Relaxed crystal structures

Rb2MnH5 (P4/mmm), relaxed in r2SCAN:
{"group": "P4/mmm", "cell": {"a": 6.042, "c": 4.01}, "sites": [["Rb", "2e", 0, 0.5, 0.5], ["Mn", "1a", 0, 0, 0], ["H", "1b", 0, 0, 0.5], ["H", "4j", 0.1984, 0.1984, 0]]}

Rb2CoH5 (Fmm2), relaxed in r2SCAN:
{"group": "Fmm2", "cell": {"a": 9.007, "b": 7.979, "c": 8.293}, "sites": [["Rb", "8b", 0.25, 0.25, 0.25], ["Co", "4a", 0, 0, -0.0058], ["H", "4a", 0, 0, 0.7993], ["H", "8d", 0.1727, 0, -0.0047], ["H", "8c", 0, 0.1044, 0.1378]]}

Na2CoH5 (Fmm2), relaxed in r2SCAN:
{"group": "Fmm2", "cell": {"a": 7.92, "b": 6.573, "c": 6.882}, "sites": [["Na", "8b", 0.25, 0.25, 0.25], ["Co", "4a", 0, 0, 0.0062], ["H", "4a", 0, 0, 0.7756], ["H", "8d", 0.1952, 0, 0.0029], ["H", "8c", 0, 0.1235, 0.1817]]}

Na2CoH5 (I4mm), relaxed in r2SCAN:
{"group": "I4mm", "cell": {"a": 5.18, "c": 6.314}, "sites": [["Na", "4b", 0, 0.5, 0.25], ["Co", "2a", 0, 0, 0.005], ["H", "2a", 0, 0, 0.2318], ["H", "8c", 0.2106, 0.2106, 0.0018]]}

Rb2RhH5 (Fmm2), relaxed in r2SCAN:
{"group": "Fmm2", "cell": {"a": 8.697, "b": 8.785, "c": 8.477}, "sites": [["Rb", "8b", 0.25, 0.25, 0.25], ["Rh", "4a", 0, 0, 0.0029], ["H", "4a", 0, 0, 0.8077], ["H", "8d", 0.1838, 0, 0.9623], ["H", "8d", 0.0936, 0, 0.1631]]}

Cs2CoH5 (Fmm2), relaxed in r2SCAN:
{"group": "Fmm2", "cell": {"a": 9.401, "b": 8.468, "c": 8.684}, "sites": [["Cs", "8b", 0.25, 0.25, 0.25], ["Co", "4a", 0, 0, -0.008], ["H", "4a", 0, 0, 0.8055], ["H", "8d", 0.1655, 0, -0.0064], ["H", "8c", 0, 0.0983, 0.1294]]}

Hf2CoH5 (I4cm), relaxed in r2SCAN:
{"group": "I4cm", "cell": {"a": 6.805, "c": 5.572}, "sites": [["Hf", "8c", 0.162, 0.662, 0], ["Co", "4a", 0, 0, 0.2633], ["H", "4b", 0.5, 0, 0.2375], ["H", "16d", 0.2119, 0.0831, 0.3193]]}
